Relaxed surfaces of Hg3Br2As4O12 (P-1)

Miller indices refer to the conventional cell with roughly a = 4.8 Å, b = 4.9 Å, c = 16.1 Å, alpha = 93.5°, beta = 89.7°, gamma = 119.8°. A slab's termination, or an adsorbate's site, needn't be the most stable one. Unless it was free, the lattice is the bulk crystal's, which may come from another functional.

A (001) slab (4 As, 2 Br, 3 Hg and 12 O atoms), relaxed in r2SCAN+rVV10:
21
Lattice="4.8317 0 0 -2.4149 4.2247 0 0 0 27.6743" pbc="T T F"
Br 1.112 3.118 7.001
Hg 2.753 3.125 8.76
O 3.884 0.517 10.311
O 1.468 1.513 10.312
O -0.624 3.128 10.291
As 2.392 0.329 11.332
As -0.024 1.701 11.332
O 0.55 3.127 12.322
O 0.889 0.499 12.374
O 3.305 1.531 12.373
Hg 2.433 3.131 13.837
O 3.975 0.505 15.301
O 1.56 1.538 15.301
O -0.516 3.134 15.353
As 2.473 0.335 16.342
As 0.057 1.708 16.342
O 0.98 0.523 17.362
O 3.396 1.52 17.363
O 0.658 3.134 17.383
Hg 2.112 3.136 18.914
Br -1.078 3.143 20.673
